Relaxed surfaces of Ni4Pb4Bi8Tl (P21)

Miller indices refer to the conventional cell with roughly a = 10.3 Å, b = 12.2 Å, c = 8.0 Å, beta = 90.0°. A slab's termination, or an adsorbate's site, needn't be the most stable one. Unless it was free, the lattice is the bulk crystal's, which may come from another functional.

A (010) slab (16 Bi, 8 Ni, 8 Pb and 2 Tl atoms), relaxed in r2SCAN with the first 17 atoms held:
34
Lattice="8.0748 0 0 -0.051 10.2926 0 0 0 24.8474" pbc="T T F"
Bi 3.041 7.299 5.985
Bi 6.97 7.29 5.976
Pb 0.981 4.775 6.353
Pb 4.998 4.666 6.578
Bi 5.015 9.699 7.238
Bi 0.967 9.669 7.287
Ni 0.967 7.018 7.794
Ni 5.009 7.018 7.846
Ni 2.989 8.369 8.514
Ni 7.029 8.355 8.517
Tl 1.001 2.607 8.677
Bi 2.95 5.645 9.014
Bi 7.06 5.61 8.992
Pb 6.879 0.445 9.828
Pb 3.23 0.461 9.815
Bi 5.008 8.072 10.32
Bi 0.976 8.206 10.271
Bi 0.989 3.177 12.068
Bi 5.005 3.162 12.055
Pb 7.027 5.694 12.671
Pb 2.986 5.72 12.755
Bi 2.987 0.49 13.273
Bi 7.04 0.418 13.368
Ni 7.037 3.205 13.845
Ni 2.995 3.208 13.852
Ni 0.971 1.848 14.492
Ni 5.019 1.838 14.473
Bi 5.027 4.491 15.145
Bi 0.969 4.49 15.191
Tl 7.02 7.272 15.616
Pb 4.815 9.773 15.727
Pb 1.088 9.79 15.756
Bi 7.026 1.996 16.311
Bi 3 2.084 16.35

A (010) slab with H added as an adsorbate (16 Bi, 1 H, 8 Ni, 8 Pb and 2 Tl atoms), relaxed in r2SCAN with the first 17 atoms held:
35
Lattice="8.0748 0 0 -0.051 10.2926 0 0 0 24.8474" pbc="T T F"
Bi 3.041 7.299 5.985
Bi 6.97 7.29 5.976
Pb 0.981 4.775 6.353
Pb 4.998 4.666 6.578
Bi 5.015 9.699 7.238
Bi 0.967 9.669 7.287
Ni 0.967 7.018 7.794
Ni 5.009 7.018 7.846
Ni 2.989 8.369 8.514
Ni 7.029 8.355 8.517
Tl 1.001 2.607 8.677
Bi 2.95 5.645 9.014
Bi 7.06 5.61 8.992
Pb 6.879 0.445 9.828
Pb 3.23 0.461 9.815
Bi 5.008 8.072 10.32
Bi 0.976 8.206 10.271
Bi 4.978 3.123 12.035
Bi 1.012 3.119 12.051
Pb 7.006 5.672 12.466
Pb 3.013 5.764 12.66
Bi 2.976 0.525 13.434
Bi 7.048 0.565 13.461
Ni 3.003 3.277 13.812
Ni 7.033 3.292 13.796
Ni 0.97 1.985 14.525
Ni 5.01 1.901 14.55
H 5.169 8.493 14.576
Bi 5.041 4.638 15.035
Bi 0.978 4.626 15.138
Tl 7.097 7.596 15.066
Pb 4.704 9.849 15.987
Pb 1.082 10.025 16.014
Bi 7.028 2.231 16.327
Bi 2.93 2.454 16.374

A (010) slab with H added as an adsorbate (16 Bi, 1 H, 8 Ni, 8 Pb and 2 Tl atoms), relaxed in r2SCAN with the first 17 atoms held:
35
Lattice="8.0748 0 0 -0.051 10.2926 0 0 0 24.8474" pbc="T T F"
Bi 7.055 2.197 6.04
Bi 3.021 2.301 5.995
Pb 1.104 9.983 6.505
Pb 4.842 9.964 6.533
Bi 0.966 4.663 7.262
Bi 5.079 4.663 7.304
Tl 7.046 7.526 7.275
Ni 1 1.994 7.845
Ni 5.039 1.985 7.853
Ni 3.018 3.338 8.514
Ni 7.061 3.324 8.567
Bi 3.014 0.596 9.039
Bi 7.059 0.599 8.99
Pb 3.025 5.79 9.707
Pb 7.045 5.664 9.981
Bi 4.983 3.117 10.32
Bi 1.057 3.152 10.314
Bi 5.007 8.009 12.211
Bi 0.965 8.303 12.192
Pb 3.289 0.401 12.648
Pb 6.82 0.398 12.632
Bi 2.95 5.586 13.463
Bi 7.056 5.562 13.505
Tl 0.996 2.596 13.657
Ni 3.019 8.328 13.997
Ni 6.997 8.317 13.999
Ni 0.97 6.988 14.584
Ni 5.008 6.909 14.86
Bi 0.966 9.671 15.236
Bi 5.018 9.682 15.249
Pb 4.963 4.231 15.547
Pb 0.981 4.748 16.095
H 5.03 6.226 16.259
Bi 2.842 7.378 16.511
Bi 7.187 7.391 16.524

A (010) slab with H added as an adsorbate (16 Bi, 1 H, 8 Ni, 8 Pb and 2 Tl atoms), relaxed in r2SCAN with the first 17 atoms held:
35
Lattice="8.0748 0 0 -0.051 10.2926 0 0 0 24.8474" pbc="T T F"
Bi 7.055 2.197 6.04
Bi 3.021 2.301 5.995
Pb 1.104 9.983 6.505
Pb 4.842 9.964 6.533
Bi 0.966 4.663 7.262
Bi 5.079 4.663 7.304
Tl 7.046 7.526 7.275
Ni 1 1.994 7.845
Ni 5.039 1.985 7.853
Ni 3.018 3.338 8.514
Ni 7.061 3.324 8.567
Bi 3.014 0.596 9.039
Bi 7.059 0.599 8.99
Pb 3.025 5.79 9.707
Pb 7.045 5.664 9.981
Bi 4.983 3.117 10.32
Bi 1.057 3.152 10.314
Bi 5.026 8.008 12.218
Bi 0.999 8.16 12.264
Pb 3.301 0.364 12.425
Pb 6.976 0.325 12.779
Bi 2.988 5.59 13.515
Bi 7.082 5.485 13.592
Tl 1.189 2.497 13.697
Ni 7.043 8.18 14.007
Ni 3 8.435 14.138
H 2.985 9.912 14.539
Ni 5.006 6.922 14.711
Ni 1.022 6.925 14.758
Bi 0.792 9.521 15.394
Bi 5.182 9.532 15.405
Pb 4.892 4.504 15.9
Pb 1.117 4.61 16.105
Bi 3.075 7.133 16.594
Bi 7.005 7.087 16.573

A (010) slab (16 Bi, 8 Ni, 8 Pb and 2 Tl atoms), relaxed in r2SCAN with the first 17 atoms held:
34
Lattice="8.0748 0 0 -0.051 10.2926 0 0 0 24.8474" pbc="T T F"
Bi 7.055 2.197 6.04
Bi 3.021 2.301 5.995
Pb 1.104 9.983 6.505
Pb 4.842 9.964 6.533
Bi 0.966 4.663 7.262
Bi 5.079 4.663 7.304
Tl 7.046 7.526 7.275
Ni 1 1.994 7.845
Ni 5.039 1.985 7.853
Ni 3.018 3.338 8.514
Ni 7.061 3.324 8.567
Bi 3.014 0.596 9.039
Bi 7.059 0.599 8.99
Pb 3.025 5.79 9.707
Pb 7.045 5.664 9.981
Bi 4.983 3.117 10.32
Bi 1.057 3.152 10.314
Bi 5.01 8.108 12.128
Bi 0.98 8.203 12.169
Pb 6.947 0.441 12.592
Pb 3.179 0.457 12.617
Bi 7.046 5.648 13.576
Bi 2.985 5.662 13.557
Tl 0.998 2.707 13.749
Ni 2.995 8.396 13.948
Ni 7.035 8.388 13.949
Ni 0.978 7.078 14.697
Ni 5.015 7.093 14.655
Bi 0.971 9.748 15.139
Bi 5.022 9.784 15.173
Pb 5.009 4.776 16.025
Pb 0.985 4.856 16.176
Bi 3.043 7.407 16.507
Bi 6.988 7.405 16.513
